Relaxed structures from a DFT study of Sb on Si's site at the perfect screw dislocation in Si (Fd-3m)

They can include metastable forms and reference structures, such as a clean host or a free molecule. Learned potentials proposed many of the starting structures, and made any amorphous part.

The defect in the dipole's cell (SbSi575, charge -1), relaxed in r2SCAN:
576
Lattice="20.3435 -18.8596 1.9249 19.8426 18.8596 -1.9245 0 0 15.3992" pbc="T T T"
Si 28.89 9.818 -0.964
Si 13.282 8.966 -0.688
Si 26.655 9.08 -0.742
Si 24.422 5.961 -0.554
Si 13.277 6.611 -0.625
Si 15.5 9.776 -0.554
Si 24.411 13.011 -0.578
Si 17.756 5.882 -0.466
Si 19.973 6.692 -0.459
Si 19.967 9.047 -0.499
Si 22.189 9.853 -0.542
Si 15.502 12.133 -0.521
Si 22.186 12.209 -0.488
Si 17.72 12.937 -0.447
Si 17.785 3.528 -0.325
Si 17.7 15.292 -0.317
Si 19.911 16.108 -0.294
Si 15.735 0.367 -0.024
Si 39.063 0.389 0.005
Si 19.85 18.459 -0.048
Si 13.573 -0.455 0.054
Si 5.597 0.441 0.082
Si 28.796 0.556 0.209
Si 24.652 -3.506 0.411
Si 13.511 -2.813 0.365
Si 5.486 2.784 0.362
Si 34.527 3.475 0.377
Si 32.308 2.656 0.492
Si 11.325 -3.701 0.646
Si 26.868 -2.693 0.574
Si 7.719 3.505 0.613
Si 11.309 -6.02 0.718
Si 7.712 5.879 0.711
Si 30.015 6.675 0.831
Si 29.148 -9.047 0.928
Si 29.149 -6.686 0.851
Si 30.023 9.033 0.913
Si 9.056 -6.684 1.04
Si 9.926 9.01 0.98
Si 9.927 6.647 1.056
Si 31.361 -5.907 1.188
Si 27.751 3.696 1.212
Si 27.761 6.015 1.154
Si 12.159 9.76 1.194
Si 25.543 9.852 1.232
Si 31.353 -3.531 1.275
Si 14.405 5.846 1.346
Si 25.545 12.216 1.297
Si 6.765 -2.665 1.379
Si 12.203 2.675 1.351
Si 16.626 6.65 1.435
Si 23.312 6.72 1.393
Si 16.621 9.006 1.386
Si 23.312 9.075 1.366
Si 18.841 9.812 1.427
Si 14.379 12.914 1.392
Si 4.545 -3.486 1.5
Si 33.583 -2.802 1.527
Si 25.54 2.875 1.488
Si 14.422 3.488 1.492
Si 21.093 5.915 1.472
Si 18.836 12.167 1.471
Si 21.054 12.973 1.46
Si 10.288 -0.551 1.607
Si 18.907 2.742 1.633
Si 21.115 3.56 1.604
Si 21.028 15.325 1.602
Si 25.411 0.537 1.669
Si 33.479 -0.457 1.799
Si 23.303 -0.38 1.904
Si 2.198 0.416 1.906
Si 12.407 0.352 1.888
Si 18.987 0.393 1.906
Si 35.703 0.361 1.902
Si 16.782 -0.429 1.958
Si 6.677 -0.341 2.029
Si 19.157 -16.12 2.176
Si 21.369 -15.306 2.201
Si 21.289 -3.534 2.223
Si 16.839 -2.781 2.194
Si 21.348 -12.951 2.334
Si 19.095 -6.697 2.346
Si 14.627 -3.589 2.296
Si 23.505 -2.719 2.272
Si 35.654 2.705 2.255
Si 4.361 3.573 2.288
Si 16.884 -12.217 2.37
Si 23.567 -12.15 2.414
Si 16.879 -9.859 2.423
Si 23.567 -9.793 2.45
Si 19.101 -9.055 2.385
Si 14.637 -5.943 2.423
Si 21.315 -5.89 2.361
Si 14.66 -13.021 2.456
Si 25.792 -6.636 2.529
Si 10.159 -2.775 2.513
Si 31.168 3.499 2.531
Si 12.416 -9.088 2.618
Si 25.788 -8.99 2.59
Si 12.421 -6.74 2.629
Si 28.052 -3.531 2.596
Si 28.035 -5.891 2.721
Si 28.974 0.614 2.691
Si 8.814 2.865 2.66
Si 31.158 5.86 2.682
Si 8.712 0.559 2.935
Si 28.892 9.828 2.893
Si 7.936 -5.867 3.032
Si 11.058 5.846 3.047
Si 32.508 -6.748 3.111
Si 28.915 2.9 3.058
Si 26.655 6.717 3.143
Si 26.66 9.075 3.136
Si 7.949 -3.498 3.155
Si 30.253 -2.78 3.223
Si 11.062 3.48 3.186
Si 13.281 6.635 3.231
Si 13.275 8.997 3.168
Si 24.428 5.947 3.316
Si 19.965 9.04 3.349
Si 15.501 9.783 3.296
Si 22.186 9.846 3.306
Si 15.496 12.139 3.329
Si 24.408 13 3.261
Si 34.712 -3.59 3.445
Si 24.433 3.594 3.442
Si 17.75 5.874 3.382
Si 19.968 6.684 3.389
Si 22.184 12.202 3.358
Si 17.715 12.944 3.404
Si 36.924 -2.783 3.548
Si 3.396 -2.718 3.481
Si 15.559 2.7 3.473
Si 17.773 3.518 3.521
Si 17.692 15.3 3.537
Si 22.228 2.781 3.551
Si 19.904 16.111 3.56
Sb 26.764 -0.349 3.7
Si 3.243 -0.378 3.821
Si 36.875 -0.43 3.778
Si 15.606 0.358 3.833
Si 22.287 0.434 3.829
Si 39.082 0.387 3.831
Si 19.832 18.46 3.827
Si 13.383 -0.461 3.935
Si 20.101 -0.399 3.859
Si 5.408 0.436 3.9
Si 32.517 0.358 3.85
Si 22.494 -16.094 4.101
Si 18.03 -15.344 4.134
Si 17.96 -3.566 4.134
Si 20.172 -2.749 4.118
Si 30.406 -0.562 4.125
Si 13.496 -2.805 4.214
Si 5.473 2.793 4.213
Si 34.518 3.489 4.241
Si 18.006 -12.988 4.274
Si 24.688 -12.933 4.341
Si 20.227 -12.183 4.269
Si 20.221 -9.826 4.313
Si 15.761 -6.724 4.336
Si 22.434 -6.67 4.313
Si 17.98 -5.921 4.265
Si 24.618 -3.521 4.271
Si 13.544 -12.235 4.427
Si 15.762 -9.08 4.364
Si 22.443 -9.027 4.361
Si 24.659 -5.879 4.417
Si 32.294 2.684 4.375
Si 26.912 -12.156 4.515
Si 13.543 -9.883 4.497
Si 26.913 -9.802 4.532
Si 11.264 -3.527 4.46
Si 26.88 -2.87 4.451
Si 7.658 3.681 4.5
Si 11.268 -5.901 4.554
Si 7.671 5.999 4.577
Si 29.153 -6.7 4.714
Si 30.016 6.649 4.676
Si 29.144 -9.056 4.781
Si 9.931 9.018 4.834
Si 30.018 9.013 4.757
Si 9.052 -6.668 4.899
Si 9.924 6.661 4.902
Si 31.402 -6.025 5.025
Si 27.796 5.882 5.019
Si 31.415 -3.705 5.094
Si 27.803 3.502 5.116
Si 12.158 9.775 5.071
Si 25.528 9.873 5.08
Si 25.531 12.226 5.15
Si 6.774 -2.697 5.199
Si 12.213 2.646 5.229
Si 14.405 5.833 5.193
Si 23.303 6.721 5.245
Si 16.622 9.004 5.235
Si 23.306 9.076 5.216
Si 4.552 -3.503 5.337
Si 14.43 3.471 5.346
Si 21.086 5.916 5.323
Si 16.625 6.645 5.285
Si 18.843 9.811 5.275
Si 18.84 12.168 5.317
Si 14.382 12.915 5.252
Si 21.06 12.976 5.307
Si 33.599 -2.81 5.376
Si 25.557 2.823 5.377
Si 21.038 15.332 5.447
Si 8.693 0.528 5.455
Si 18.897 2.741 5.479
Si 21.105 3.561 5.456
Si 33.669 -0.452 5.689
Si 6.573 -0.374 5.734
Si 18.967 0.39 5.732
Si 16.779 -0.433 5.76
Si 23.407 -0.383 5.775
Si 2.197 0.415 5.805
Si 35.833 0.363 5.764
Si 25.585 0.504 5.818
Si 12.305 0.322 5.882
Si 19.164 -16.123 6.021
Si 21.376 -15.315 6.047
Si 16.831 -2.783 6.034
Si 14.621 -3.596 6.139
Si 21.291 -3.532 6.078
Si 23.508 -2.721 6.144
Si 35.674 2.704 6.098
Si 4.358 3.571 6.144
Si 21.353 -12.96 6.183
Si 16.883 -12.212 6.223
Si 19.102 -9.051 6.238
Si 19.096 -6.695 6.2
Si 21.316 -5.889 6.215
Si 14.661 -13.013 6.318
Si 23.573 -12.16 6.264
Si 16.88 -9.855 6.276
Si 23.566 -9.805 6.3
Si 14.635 -5.95 6.264
Si 12.407 -9.091 6.441
Si 25.794 -9.03 6.437
Si 12.41 -6.733 6.432
Si 25.786 -6.671 6.381
Si 8.822 2.75 6.366
Si 31.121 3.478 6.418
Si 28.028 -3.562 6.488
Si 10.168 -2.885 6.506
Si 31.133 5.848 6.542
Si 28.019 -5.916 6.585
Si 30.359 -0.574 6.654
Si 28.889 9.814 6.737
Si 10.27 -0.579 6.783
Si 7.919 -5.864 6.89
Si 30.269 -2.885 6.939
Si 11.042 5.841 6.891
Si 26.646 6.723 6.946
Si 32.505 -6.73 7.01
Si 7.919 -3.499 7.033
Si 11.03 3.475 7.008
Si 13.282 8.966 7.012
Si 26.654 9.073 6.958
Si 28.91 2.757 7.064
Si 13.277 6.61 7.075
Si 15.501 9.775 7.146
Si 24.411 13.011 7.121
Si 17.756 5.881 7.234
Si 24.424 5.947 7.161
Si 19.973 6.69 7.242
Si 19.967 9.046 7.201
Si 22.189 9.852 7.158
Si 15.503 12.133 7.179
Si 22.186 12.209 7.211
Si 34.71 -3.591 7.302
Si 3.415 -2.72 7.323
Si 15.576 2.707 7.331
Si 24.428 3.597 7.297
Si 17.72 12.937 7.252
Si 36.92 -2.781 7.408
Si 22.221 2.775 7.395
Si 17.784 3.527 7.376
Si 17.701 15.292 7.383
Si 19.911 16.109 7.405
Si 32.395 0.324 7.557
Si 3.373 -0.377 7.678
Si 20.063 -0.403 7.694
Si 26.671 -0.388 7.749
Si 36.877 -0.432 7.678
Si 15.736 0.366 7.675
Si 22.26 0.423 7.654
Si 39.064 0.389 7.706
Si 19.852 18.46 7.652
Si 13.573 -0.456 7.752
Si 5.597 0.44 7.782
Si 22.489 -16.092 7.962
Si 18.041 -15.337 7.979
Si 17.947 -3.565 7.982
Si 20.157 -2.752 7.965
Si 28.786 0.538 7.981
Si 18.014 -12.983 8.122
Si 20.232 -12.18 8.115
Si 17.969 -5.921 8.115
Si 24.646 -3.516 8.123
Si 13.511 -2.814 8.064
Si 5.486 2.784 8.062
Si 34.524 3.473 8.079
Si 24.69 -12.934 8.202
Si 20.225 -9.824 8.161
Si 15.753 -9.082 8.216
Si 22.446 -9.023 8.209
Si 15.749 -6.725 8.187
Si 22.44 -6.667 8.163
Si 32.304 2.651 8.198
Si 13.523 -12.231 8.28
Si 13.524 -9.866 8.345
Si 24.663 -5.873 8.263
Si 11.324 -3.702 8.345
Si 26.865 -2.714 8.287
Si 7.719 3.503 8.313
Si 26.907 -12.138 8.415
Si 26.911 -9.789 8.412
Si 11.308 -6.021 8.417
Si 7.712 5.877 8.412
Si 30.011 6.669 8.533
Si 29.15 -9.055 8.638
Si 29.153 -6.696 8.572
Si 30.021 9.028 8.613
Si 9.056 -6.686 8.74
Si 9.927 9.005 8.686
Si 9.927 6.644 8.759
Si 31.363 -5.908 8.89
Si 27.741 3.684 8.928
Si 27.758 6.005 8.858
Si 12.16 9.76 8.895
Si 25.542 9.852 8.93
Si 31.36 -3.532 8.982
Si 14.405 5.846 9.045
Si 25.545 12.216 8.995
Si 6.765 -2.666 9.078
Si 12.203 2.674 9.05
Si 16.625 6.65 9.134
Si 23.31 6.722 9.097
Si 16.621 9.006 9.086
Si 23.311 9.077 9.066
Si 18.841 9.812 9.126
Si 14.38 12.914 9.093
Si 4.545 -3.486 9.199
Si 33.588 -2.802 9.229
Si 25.552 2.805 9.216
Si 14.421 3.488 9.192
Si 21.093 5.912 9.174
Si 18.836 12.167 9.171
Si 21.053 12.974 9.158
Si 10.288 -0.551 9.305
Si 18.905 2.741 9.334
Si 21.114 3.556 9.309
Si 21.027 15.327 9.301
Si 33.479 -0.457 9.502
Si 23.33 -0.382 9.62
Si 2.199 0.417 9.606
Si 12.407 0.351 9.587
Si 18.978 0.391 9.613
Si 25.49 0.448 9.556
Si 35.703 0.362 9.603
Si 16.776 -0.43 9.66
Si 6.677 -0.341 9.729
Si 19.158 -16.119 9.876
Si 21.369 -15.305 9.901
Si 21.282 -3.539 9.923
Si 16.836 -2.783 9.894
Si 21.349 -12.951 10.034
Si 19.092 -6.7 10.046
Si 14.625 -3.591 9.995
Si 23.492 -2.722 9.977
Si 35.657 2.706 9.954
Si 4.361 3.574 9.988
Si 16.881 -12.219 10.07
Si 23.568 -12.15 10.114
Si 16.877 -9.861 10.123
Si 19.099 -9.057 10.086
Si 14.635 -5.945 10.123
Si 21.311 -5.894 10.062
Si 14.657 -13.024 10.157
Si 23.568 -9.793 10.15
Si 25.792 -6.636 10.232
Si 10.159 -2.775 10.212
Si 31.153 3.484 10.236
Si 12.414 -9.091 10.318
Si 25.788 -8.99 10.292
Si 12.419 -6.742 10.329
Si 28.04 -3.508 10.316
Si 28.028 -5.874 10.427
Si 8.814 2.863 10.36
Si 31.151 5.849 10.383
Si 28.799 0.558 10.504
Si 8.712 0.557 10.634
Si 28.892 9.829 10.592
Si 7.936 -5.867 10.731
Si 11.059 5.842 10.748
Si 32.51 -6.749 10.813
Si 28.904 2.866 10.764
Si 26.653 6.723 10.84
Si 26.659 9.079 10.834
Si 7.949 -3.499 10.854
Si 30.252 -2.776 10.923
Si 11.063 3.478 10.886
Si 13.281 6.634 10.931
Si 13.276 8.996 10.868
Si 24.428 5.944 11.014
Si 19.964 9.041 11.048
Si 15.501 9.783 10.996
Si 22.184 9.851 11.003
Si 15.497 12.139 11.029
Si 24.408 13.001 10.96
Si 34.713 -3.59 11.147
Si 24.441 3.591 11.138
Si 17.748 5.874 11.082
Si 19.966 6.685 11.088
Si 22.183 12.205 11.057
Si 17.715 12.945 11.104
Si 36.925 -2.782 11.248
Si 3.396 -2.718 11.181
Si 15.557 2.7 11.173
Si 17.771 3.519 11.221
Si 17.692 15.3 11.237
Si 22.234 2.775 11.252
Si 19.904 16.111 11.26
Si 26.766 -0.34 11.41
Si 3.243 -0.378 11.52
Si 36.877 -0.429 11.478
Si 15.601 0.358 11.534
Si 22.288 0.426 11.532
Si 32.501 0.36 11.545
Si 39.083 0.388 11.531
Si 19.832 18.461 11.526
Si 13.38 -0.462 11.635
Si 20.1 -0.399 11.561
Si 5.409 0.436 11.6
Si 22.495 -16.093 11.8
Si 18.031 -15.343 11.833
Si 17.958 -3.568 11.835
Si 20.168 -2.75 11.818
Si 30.385 -0.552 11.816
Si 13.496 -2.805 11.914
Si 5.473 2.794 11.913
Si 34.521 3.491 11.94
Si 18.008 -12.986 11.974
Si 24.689 -12.933 12.041
Si 20.229 -12.179 11.969
Si 20.224 -9.822 12.013
Si 15.759 -6.726 12.036
Si 22.443 -6.658 12.012
Si 17.978 -5.923 11.965
Si 24.644 -3.488 11.961
Si 13.538 -12.241 12.127
Si 15.759 -9.083 12.064
Si 22.447 -9.017 12.06
Si 24.666 -5.851 12.113
Si 26.861 -2.662 12.09
Si 32.299 2.686 12.072
Si 26.913 -12.155 12.215
Si 13.54 -9.887 12.197
Si 26.914 -9.801 12.232
Si 11.263 -3.526 12.16
Si 7.658 3.681 12.2
Si 11.268 -5.901 12.254
Si 7.671 5.999 12.276
Si 29.149 -6.691 12.413
Si 30.017 6.655 12.373
Si 29.142 -9.05 12.48
Si 9.931 9.017 12.53
Si 30.02 9.018 12.456
Si 9.052 -6.668 12.598
Si 9.924 6.661 12.6
Si 31.4 -6.022 12.724
Si 27.797 5.898 12.716
Si 31.411 -3.703 12.794
Si 27.799 3.526 12.799
Si 12.158 9.776 12.77
Si 25.528 9.876 12.779
Si 25.531 12.229 12.849
Si 6.774 -2.697 12.899
Si 12.213 2.645 12.929
Si 14.405 5.833 12.893
Si 23.3 6.731 12.935
Si 16.622 9.004 12.934
Si 23.305 9.083 12.911
Si 4.552 -3.503 13.036
Si 14.429 3.471 13.046
Si 21.086 5.918 13.02
Si 16.625 6.646 12.985
Si 18.843 9.812 12.974
Si 18.84 12.169 13.017
Si 14.381 12.916 12.951
Si 21.061 12.977 13.007
Si 33.596 -2.809 13.076
Si 25.568 2.803 13.06
Si 21.039 15.333 13.147
Si 8.693 0.528 13.156
Si 18.897 2.743 13.177
Si 21.105 3.563 13.15
Si 25.684 0.459 13.342
Si 6.573 -0.373 13.434
Si 33.665 -0.449 13.381
Si 18.961 0.391 13.428
Si 16.775 -0.433 13.459
Si 23.46 -0.367 13.458
Si 2.197 0.415 13.504
Si 35.83 0.364 13.46
Si 12.304 0.321 13.583
Si 19.166 -16.122 13.72
Si 21.378 -15.314 13.747
Si 16.831 -2.783 13.734
Si 14.621 -3.595 13.84
Si 21.297 -3.526 13.776
Si 23.513 -2.708 13.83
Si 35.676 2.705 13.796
Si 4.358 3.572 13.843
Si 21.355 -12.958 13.882
Si 16.885 -12.21 13.922
Si 19.103 -9.048 13.938
Si 19.099 -6.692 13.899
Si 21.319 -5.883 13.913
Si 14.662 -13.012 14.017
Si 23.574 -12.155 13.963
Si 16.881 -9.853 13.976
Si 23.568 -9.799 13.999
Si 14.636 -5.949 13.964
Si 12.408 -9.088 14.14
Si 25.796 -9.019 14.134
Si 12.411 -6.731 14.131
Si 25.79 -6.657 14.073
Si 28.004 -3.503 14.132
Si 8.822 2.75 14.066
Si 31.13 3.488 14.11
Si 10.168 -2.884 14.206
Si 31.137 5.856 14.239
Si 28.012 -5.87 14.267
Si 30.376 -0.58 14.324
Si 10.27 -0.579 14.484
Si 7.919 -5.862 14.589
Si 30.254 -2.882 14.633
Si 11.042 5.842 14.589
Si 26.647 6.733 14.642
Si 32.504 -6.729 14.708
Si 7.92 -3.498 14.733
Si 28.915 2.782 14.737
Si 11.03 3.475 14.708
Si 34.708 -3.591 15
Si 3.415 -2.72 15.022
Si 15.577 2.708 15.031
Si 24.423 3.615 14.958
Si 36.918 -2.781 15.108
Si 22.223 2.781 15.089
Si 32.397 0.328 15.252
Si 22.27 0.427 15.321
Si 3.373 -0.377 15.378
Si 20.07 -0.399 15.381
Si 26.678 -0.374 15.366
Si 36.874 -0.432 15.375
Si 22.489 -16.091 15.661
Si 18.043 -15.336 15.678
Si 17.951 -3.562 15.682
Si 20.164 -2.748 15.663
Si 18.015 -12.982 15.821
Si 20.233 -12.178 15.814
Si 17.972 -5.918 15.813
Si 24.691 -12.932 15.9
Si 20.227 -9.822 15.86
Si 15.755 -9.079 15.915
Si 22.448 -9.019 15.908
Si 15.752 -6.723 15.887
Si 22.444 -6.661 15.861
Si 13.527 -12.226 15.979
Si 13.526 -9.862 16.044
Si 24.668 -5.865 15.959
Si 26.907 -12.135 16.112
Si 26.911 -9.785 16.108
